Relaxed structures: CaSb

Films of CaSb with (10-10) faces were cut to different thicknesses. Each has the bulk's composition, and bare surfaces. The in-plane lattice was held at the bulk's, and all atoms relaxed.

CaSb (P63/mmc), relaxed in r2SCAN (our DFT code):
{"group": "P6_3/mmc", "cell": {"a": 4.791, "c": 6.565}, "sites": [["Ca", "2c", "1/3", "2/3", 0.25], ["Sb", "2a", 0, 0, 0]]}

CaSb (P63/mmc), relaxed in PBEsol (our DFT code):
{"group": "P6_3/mmc", "cell": {"a": 4.736, "c": 6.484}, "sites": [["Ca", "2c", "1/3", "2/3", 0.25], ["Sb", "2a", 0, 0, 0]]}

CaSb (P63/mmc), relaxed in LDA (VASP):
{"group": "P6_3/mmc", "cell": {"a": 4.674, "c": 6.433}, "sites": [["Ca", "2c", "1/3", "2/3", 0.25], ["Sb", "2a", 0, 0, 0]]}

CaSb (P63/mmc), relaxed in MS-PBEl (VASP):
{"group": "P6_3/mmc", "cell": {"a": 4.864, "c": 6.572}, "sites": [["Ca", "2c", "1/3", "2/3", 0.25], ["Sb", "2a", 0, 0, 0]]}

The (10-10) surface of CaSb (P63/mmc), 4.1 Å film, relaxed in r2SCAN (our DFT code):
4
Lattice="4.7911 0 0 0 6.565 0 0 0 15.7377" pbc="T T F"
Ca 0 1.641 6.897
Sb 2.396 0 7.869
Sb 2.396 3.283 7.869
Ca 0 4.924 8.841

The (10-10) surface of CaSb (P63/mmc), 4.1 Å film, relaxed in PBEsol (our DFT code):
4
Lattice="4.7363 0 0 0 6.4839 0 0 0 15.7377" pbc="T T F"
Ca 0 1.621 6.888
Sb 2.368 0 7.869
Sb 2.368 3.242 7.869
Ca 0 4.863 8.849

The (10-10) surface of CaSb (P63/mmc), 4.1 Å film, relaxed in LDA (VASP):
4
Lattice="4.674 0 0 0 6.4319 0 0 0 15.7377" pbc="T T F"
Ca 0 1.608 6.89
Sb 2.337 0 7.869
Sb 2.337 3.216 7.869
Ca 0 4.824 8.848

The (10-10) surface of CaSb (P63/mmc), 4.1 Å film, relaxed in MS-PBEl (VASP):
4
Lattice="4.8633 0 0 0 6.5738 0 0 0 15.7377" pbc="T T F"
Ca 0 1.643 6.871
Sb 2.432 0 7.869
Sb 2.432 3.287 7.869
Ca 0 4.93 8.866

The (10-10) surface of CaSb (P63/mmc), 8.2 Å film, relaxed in r2SCAN (our DFT code):
8
Lattice="4.7911 0 0 0 6.565 0 0 0 19.8443" pbc="T T F"
Ca 0 1.641 6.938
Sb 2.396 3.483 7.748
Sb 2.396 6.364 7.748
Ca 0 4.924 9.362
Ca 2.396 1.641 10.482
Sb 0 0.201 12.096
Sb 0 3.082 12.096
Ca 2.396 4.924 12.906

The (10-10) surface of CaSb (P63/mmc), 8.2 Å film, relaxed in PBEsol (our DFT code):
8
Lattice="4.7363 0 0 0 6.4839 0 0 0 19.8443" pbc="T T F"
Ca 0 1.621 6.982
Sb 2.368 3.408 7.792
Sb 2.368 6.318 7.792
Ca 0 4.863 9.335
Ca 2.368 1.621 10.51
Sb 0 0.166 12.052
Sb 0 3.076 12.052
Ca 2.368 4.863 12.862

The (10-10) surface of CaSb (P63/mmc), 8.2 Å film, relaxed in LDA (VASP):
8
Lattice="4.674 0 0 0 6.4319 0 0 0 19.8443" pbc="T T F"
Ca 0 1.608 7
Sb 2.337 3.374 7.823
Sb 2.337 6.274 7.823
Ca 0 4.824 9.336
Ca 2.337 1.608 10.508
Sb 0 0.158 12.021
Sb 0 3.058 12.021
Ca 2.337 4.824 12.845

The (10-10) surface of CaSb (P63/mmc), 8.2 Å film, relaxed in MS-PBEl (VASP):
8
Lattice="4.8633 0 0 0 6.5738 0 0 0 19.8443" pbc="T T F"
Ca 0 1.643 6.91
Sb 2.432 3.479 7.717
Sb 2.432 6.382 7.717
Ca 0 4.93 9.349
Ca 2.432 1.643 10.495
Sb 0 0.192 12.127
Sb 0 3.095 12.127
Ca 2.432 4.93 12.935

The (10-10) surface of CaSb (P63/mmc), 12.3 Å film, relaxed in r2SCAN (our DFT code):
12
Lattice="4.7911 0 0 0 6.565 0 0 0 23.9508" pbc="T T F"
Ca 0 1.641 6.929
Sb 2.396 3.486 7.722
Sb 2.396 6.362 7.722
Ca 0 4.924 9.302
Ca 2.396 1.641 10.586
Sb 0 0 11.975
Sb 0 3.283 11.975
Ca 2.396 4.924 13.365
Ca 0 1.641 14.649
Sb 2.396 0.203 16.229
Sb 2.396 3.079 16.229
Ca 0 4.924 17.022

The (10-10) surface of CaSb (P63/mmc), 12.3 Å film, relaxed in PBEsol (our DFT code):
12
Lattice="4.7363 0 0 0 6.4839 0 0 0 23.9508" pbc="T T F"
Ca 0 1.621 6.97
Sb 2.368 3.423 7.776
Sb 2.368 6.303 7.776
Ca 0 4.863 9.325
Ca 2.368 1.621 10.59
Sb 0 0 11.975
Sb 0 3.242 11.975
Ca 2.368 4.863 13.361
Ca 0 1.621 14.626
Sb 2.368 0.181 16.175
Sb 2.368 3.061 16.175
Ca 0 4.863 16.981

The (10-10) surface of CaSb (P63/mmc), 12.3 Å film, relaxed in LDA (VASP):
12
Lattice="4.674 0 0 0 6.4319 0 0 0 23.9508" pbc="T T F"
Ca 0 1.608 7.016
Sb 2.337 3.386 7.836
Sb 2.337 6.262 7.836
Ca 0 4.824 9.355
Ca 2.337 1.608 10.606
Sb 0 0 11.975
Sb 0 3.216 11.975
Ca 2.337 4.824 13.345
Ca 0 1.608 14.596
Sb 2.337 0.17 16.115
Sb 2.337 3.046 16.115
Ca 0 4.824 16.935

The (10-10) surface of CaSb (P63/mmc), 12.3 Å film, relaxed in MS-PBEl (VASP):
12
Lattice="4.8633 0 0 0 6.5738 0 0 0 23.9508" pbc="T T F"
Ca 0 1.643 6.85
Sb 2.432 3.484 7.65
Sb 2.432 6.377 7.65
Ca 0 4.93 9.255
Ca 2.432 1.643 10.552
Sb 0 0 11.975
Sb 0 3.287 11.975
Ca 2.432 4.93 13.399
Ca 0 1.643 14.696
Sb 2.432 0.197 16.301
Sb 2.432 3.09 16.301
Ca 0 4.93 17.1

The (10-10) surface of CaSb (P63/mmc), 16.4 Å film, relaxed in r2SCAN (our DFT code):
16
Lattice="4.7911 0 0 0 6.565 0 0 0 28.0574" pbc="T T F"
Ca 0 1.641 6.845
Sb 2.396 3.488 7.656
Sb 2.396 6.36 7.656
Ca 0 4.924 9.279
Ca 2.396 1.641 10.404
Sb 0 0.165 11.955
Sb 0 3.118 11.955
Ca 2.396 4.924 13.228
Ca 0 1.641 14.83
Sb 2.396 3.448 16.102
Sb 2.396 6.4 16.102
Ca 0 4.924 17.654
Ca 2.396 1.641 18.779
Sb 0 0.205 20.401
Sb 0 3.077 20.401
Ca 2.396 4.924 21.212

The (10-10) surface of CaSb (P63/mmc), 16.4 Å film, relaxed in PBEsol (our DFT code):
16
Lattice="4.7363 0 0 0 6.4839 0 0 0 28.0574" pbc="T T F"
Ca 0 1.621 6.968
Sb 2.368 3.424 7.768
Sb 2.368 6.302 7.768
Ca 0 4.863 9.339
Ca 2.368 1.621 10.546
Sb 0 0.06 11.984
Sb 0 3.182 11.984
Ca 2.368 4.863 13.31
Ca 0 1.621 14.747
Sb 2.368 3.302 16.073
Sb 2.368 6.424 16.073
Ca 0 4.863 17.512
Ca 2.368 1.621 18.718
Sb 0 0.182 20.289
Sb 0 3.06 20.289
Ca 2.368 4.863 21.09

The (10-10) surface of CaSb (P63/mmc), 16.4 Å film, relaxed in LDA (VASP):
16
Lattice="4.674 0 0 0 6.4319 0 0 0 28.0574" pbc="T T F"
Ca 0 1.608 7.063
Sb 2.337 3.388 7.879
Sb 2.337 6.26 7.879
Ca 0 4.824 9.396
Ca 2.337 1.608 10.648
Sb 0 0.016 12.015
Sb 0 3.2 12.015
Ca 2.337 4.824 13.345
Ca 0 1.608 14.712
Sb 2.337 3.232 16.043
Sb 2.337 6.416 16.043
Ca 0 4.824 17.41
Ca 2.337 1.608 18.662
Sb 0 0.172 20.178
Sb 0 3.044 20.178
Ca 2.337 4.824 20.994

The (10-10) surface of CaSb (P63/mmc), 16.4 Å film, relaxed in MS-PBEl (VASP):
16
Lattice="4.8633 0 0 0 6.5738 0 0 0 28.0574" pbc="T T F"
Ca 0 1.643 6.731
Sb 2.432 3.485 7.551
Sb 2.432 6.376 7.551
Ca 0 4.93 9.19
Ca 2.432 1.643 10.356
Sb 0 0.154 11.921
Sb 0 3.133 11.921
Ca 2.432 4.93 13.215
Ca 0 1.643 14.842
Sb 2.432 3.441 16.136
Sb 2.432 6.42 16.136
Ca 0 4.93 17.701
Ca 2.432 1.643 18.867
Sb 0 0.198 20.507
Sb 0 3.089 20.507
Ca 2.432 4.93 21.327
